Relaxed crystal structures

AgHgTeI (P212121), relaxed in r2SCAN+rVV10:
{"group": "P2_12_12_1", "cell": {"a": 7.407, "b": 8.014, "c": 8.984}, "sites": [["Hg", "4a", 0.277, 0.2285, 0.0513], ["Te", "4a", -0.0039, 0.4031, 0.1549], ["Ag", "4a", 0.1497, 0.7238, 0.1073], ["I", "4a", 0.0145, 0.8791, 0.8513]]}
